Relaxed structures from a DFT study of the hcp Ru(0001) / 4 atomic planes of hcp Re(0001) / hcp Ru(0001) junction

They can include metastable forms and reference structures, such as a clean host or a free molecule. Learned potentials proposed many of the starting structures, and made any amorphous part.

The stack (Re16Ru40), relaxed in r2SCAN under constraints:
56
Lattice="5.4445 0 0 -2.7222 4.715 0 0 0 42" pbc="T T F"
Ru 0 1.572 6.5
Ru 2.722 1.572 6.5
Ru -1.361 3.929 6.5
Ru 1.361 3.929 6.5
Ru 0 0 8.623
Ru 2.722 0 8.623
Ru -1.361 2.358 8.623
Ru 1.361 2.358 8.623
Ru 0 1.574 10.732
Ru 2.722 1.574 10.732
Ru -1.361 3.932 10.732
Ru 1.361 3.932 10.732
Ru 0 0.002 12.865
Ru 2.722 0.002 12.865
Ru -1.361 2.359 12.865
Ru 1.361 2.359 12.865
Ru 0 1.573 15.018
Ru 2.722 1.573 15.018
Ru -1.361 3.931 15.018
Ru 1.361 3.931 15.018
Re 0.001 0 17.15
Re 2.723 0 17.15
Re -1.36 2.358 17.15
Re 1.362 2.358 17.15
Re 0.003 1.569 19.445
Re 2.725 1.569 19.445
Re -1.358 3.927 19.445
Re 1.364 3.927 19.445
Re 0.002 0.002 21.643
Re 2.724 0.002 21.643
Re -1.359 2.359 21.643
Re 1.363 2.359 21.643
Re 0.004 1.571 23.938
Re 2.726 1.571 23.938
Re -1.357 3.928 23.938
Re 1.365 3.928 23.938
Ru -1.356 2.355 26.07
Ru 1.366 2.355 26.07
Ru -2.717 4.713 26.07
Ru 0.005 4.713 26.07
Ru 0.005 1.569 28.222
Ru 2.727 1.569 28.222
Ru -1.356 3.927 28.222
Ru 1.366 3.927 28.222
Ru -1.356 2.355 30.355
Ru 1.366 2.355 30.355
Ru -2.717 4.713 30.355
Ru 0.005 4.713 30.355
Ru 0.005 1.572 32.464
Ru 2.727 1.572 32.464
Ru -1.356 3.929 32.464
Ru 1.366 3.929 32.464
Ru 0.005 0 34.587
Ru 2.727 0 34.587
Ru -1.356 2.357 34.587
Ru 1.366 2.357 34.587

The stack (Re16Ru40), relaxed in r2SCAN under constraints:
56
Lattice="5.4445 0 0 -2.7222 4.715 0 0 0 42" pbc="T T F"
Ru 0 1.572 6.5
Ru 2.722 1.572 6.5
Ru -1.361 3.929 6.5
Ru 1.361 3.929 6.5
Ru 0 0 8.623
Ru 2.722 0 8.623
Ru -1.361 2.358 8.623
Ru 1.361 2.358 8.623
Ru 0 1.574 10.732
Ru 2.722 1.574 10.732
Ru -1.361 3.932 10.732
Ru 1.361 3.932 10.732
Ru 0.001 0.002 12.867
Ru 2.724 0.002 12.867
Ru -1.36 2.359 12.867
Ru 1.363 2.359 12.867
Ru 0.001 1.573 15.015
Ru 2.724 1.573 15.015
Ru -1.36 3.931 15.015
Ru 1.363 3.931 15.015
Re -1.358 2.357 17.147
Re 1.364 2.357 17.148
Re -2.719 4.714 17.148
Re 0.003 4.715 17.148
Re 0.005 1.571 19.442
Re 2.727 1.571 19.442
Re -1.356 3.928 19.442
Re 1.366 3.929 19.442
Re -1.356 2.356 21.646
Re 1.367 2.356 21.646
Re -2.717 4.713 21.646
Re 0.006 4.713 21.646
Re 1.367 0.783 23.932
Re 4.089 0.783 23.932
Re 0.006 3.14 23.932
Re 2.728 3.14 23.932
Ru -1.358 2.356 26.063
Ru 1.365 2.356 26.063
Ru -2.719 4.713 26.063
Ru 0.003 4.713 26.063
Ru 1.366 0.786 28.222
Ru 4.088 0.786 28.222
Ru 0.005 3.143 28.222
Ru 2.727 3.143 28.222
Ru 0.005 0 30.35
Ru 2.727 0 30.35
Ru -1.357 2.357 30.35
Ru 1.366 2.357 30.35
Ru 1.367 0.783 32.458
Ru 4.089 0.783 32.458
Ru 0.006 3.14 32.458
Ru 2.728 3.14 32.458
Ru -1.355 2.355 34.581
Ru 1.367 2.355 34.581
Ru -2.716 4.712 34.581
Ru 0.006 4.712 34.581

The stack (Re16Ru40), relaxed in r2SCAN under constraints:
56
Lattice="5.4445 0 0 -2.7222 4.715 0 0 0 42" pbc="T T F"
Ru 0 1.572 6.5
Ru 2.722 1.572 6.5
Ru -1.361 3.929 6.5
Ru 1.361 3.929 6.5
Ru 0 0 8.623
Ru 2.722 0 8.623
Ru -1.361 2.358 8.623
Ru 1.361 2.358 8.623
Ru 0 1.574 10.731
Ru 2.722 1.574 10.731
Ru -1.361 3.932 10.731
Ru 1.361 3.932 10.731
Ru 0 0.002 12.863
Ru 2.722 0.002 12.863
Ru -1.361 2.36 12.863
Ru 1.361 2.36 12.863
Ru 0 1.574 15.02
Ru 2.722 1.574 15.02
Ru -1.361 3.931 15.02
Ru 1.361 3.931 15.02
Re 0 0.001 17.15
Re 2.723 0.001 17.15
Re -1.361 2.358 17.15
Re 1.362 2.358 17.15
Re 0.004 1.57 19.444
Re 2.727 1.57 19.444
Re -1.357 3.927 19.444
Re 1.366 3.927 19.444
Re -1.36 2.355 21.64
Re 1.362 2.355 21.64
Re -2.721 4.713 21.64
Re 0.001 4.713 21.64
Re 0.003 1.572 23.952
Re 2.725 1.572 23.952
Re -1.358 3.929 23.952
Re 1.364 3.929 23.952
Ru 1.365 0.787 26.102
Ru 4.087 0.787 26.102
Ru 0.004 3.145 26.102
Ru 2.726 3.145 26.102
Ru 0.004 1.573 28.234
Ru 2.727 1.573 28.234
Ru -1.357 3.931 28.234
Ru 1.366 3.931 28.234
Ru 1.365 0.788 30.374
Ru 4.088 0.788 30.374
Ru 0.004 3.146 30.374
Ru 2.727 3.146 30.374
Ru 0.004 1.571 32.485
Ru 2.726 1.571 32.485
Ru -1.357 3.929 32.485
Ru 1.365 3.929 32.485
Ru 1.365 0.786 34.609
Ru 4.087 0.786 34.609
Ru 0.004 3.143 34.609
Ru 2.726 3.143 34.609

The stack (Re16Ru40), relaxed in r2SCAN under constraints:
56
Lattice="5.4445 0 0 -2.7222 4.715 0 0 0 42" pbc="T T F"
Ru 0 1.572 6.5
Ru 2.722 1.572 6.5
Ru -1.361 3.929 6.5
Ru 1.361 3.929 6.5
Ru 0 0 8.623
Ru 2.722 0 8.623
Ru -1.361 2.358 8.623
Ru 1.361 2.358 8.623
Ru 0.001 1.575 10.735
Ru 2.723 1.575 10.735
Ru -1.36 3.932 10.735
Ru 1.362 3.932 10.735
Ru 0.001 0.003 12.875
Ru 2.723 0.003 12.875
Ru -1.361 2.36 12.875
Ru 1.362 2.36 12.875
Ru 0 1.574 15.007
Ru 2.722 1.574 15.007
Ru -1.361 3.932 15.007
Ru 1.361 3.932 15.007
Re 2.721 0.001 17.157
Re 5.443 0.001 17.157
Re 1.36 2.359 17.157
Re 4.082 2.359 17.157
Re 1.357 0.785 19.468
Re 4.08 0.785 19.468
Re -0.004 3.142 19.468
Re 2.719 3.142 19.468
Re -1.361 2.357 21.664
Re 1.361 2.357 21.664
Re -2.722 4.714 21.664
Re 0 4.714 21.664
Re 1.357 0.788 23.959
Re 4.079 0.788 23.959
Re -0.004 3.146 23.959
Re 2.718 3.146 23.959
Ru 2.718 0.003 26.089
Ru 5.44 0.003 26.089
Ru 1.357 2.361 26.089
Ru 4.079 2.361 26.089
Ru 1.356 0.789 28.245
Ru 4.079 0.789 28.245
Ru -0.005 3.147 28.245
Ru 2.717 3.147 28.245
Ru 2.717 0.004 30.376
Ru 5.439 0.004 30.376
Ru 1.356 2.361 30.376
Ru 4.078 2.361 30.376
Ru 1.355 0.787 32.484
Ru 4.078 0.787 32.484
Ru -0.006 3.144 32.484
Ru 2.717 3.144 32.484
Ru 2.717 0.001 34.608
Ru 5.439 0.001 34.608
Ru 1.355 2.358 34.608
Ru 4.078 2.358 34.608

One of the parted halves (Re16Ru20), relaxed in r2SCAN with the first 8 atoms held:
36
Lattice="5.4445 0 0 -2.7222 4.715 0 0 0 42" pbc="T T F"
Ru 0 1.572 6.5
Ru 2.722 1.572 6.5
Ru -1.361 3.929 6.5
Ru 1.361 3.929 6.5
Ru 0 0 8.623
Ru 2.722 0 8.623
Ru -1.361 2.358 8.623
Ru 1.361 2.358 8.623
Ru -0.002 1.575 10.736
Ru 2.721 1.575 10.736
Ru -1.363 3.933 10.736
Ru 1.359 3.933 10.736
Ru 2.719 0.004 12.867
Ru 5.441 0.004 12.867
Ru 1.358 2.361 12.867
Ru 4.08 2.361 12.867
Ru -0.004 1.576 15.004
Ru 2.718 1.576 15.004
Ru -1.365 3.933 15.004
Ru 1.357 3.933 15.004
Re -0.001 0.001 17.171
Re 2.721 0.001 17.171
Re 1.36 2.358 17.171
Re 4.082 2.358 17.171
Re 0 1.574 19.402
Re 2.723 1.574 19.402
Re -1.361 3.931 19.402
Re 1.361 3.932 19.403
Re 0.003 0.001 21.703
Re 2.725 0.001 21.703
Re -1.359 2.358 21.703
Re 1.364 2.358 21.703
Re 0.001 1.572 23.831
Re 2.724 1.572 23.831
Re -1.36 3.93 23.831
Re 1.363 3.93 23.831

One of the parted halves (Ru20), relaxed in r2SCAN with the first 8 atoms held:
20
Lattice="5.4445 0 0 -2.7222 4.715 0 0 0 42" pbc="T T F"
Ru 0.005 1.572 32.464
Ru 2.727 1.572 32.464
Ru -1.356 3.929 32.464
Ru 1.366 3.929 32.464
Ru 0.005 0 34.587
Ru 2.727 0 34.587
Ru -1.356 2.357 34.587
Ru 1.366 2.357 34.587
Ru 2.729 0 26.158
Ru -1.357 2.354 26.158
Ru 1.369 2.355 26.158
Ru -2.716 4.713 26.157
Ru 0.006 1.572 28.199
Ru 2.728 1.572 28.198
Ru -1.356 3.93 28.199
Ru 1.367 3.93 28.199
Ru -1.356 2.352 30.34
Ru 1.367 2.352 30.34
Ru -2.717 4.71 30.339
Ru 0.005 4.71 30.339
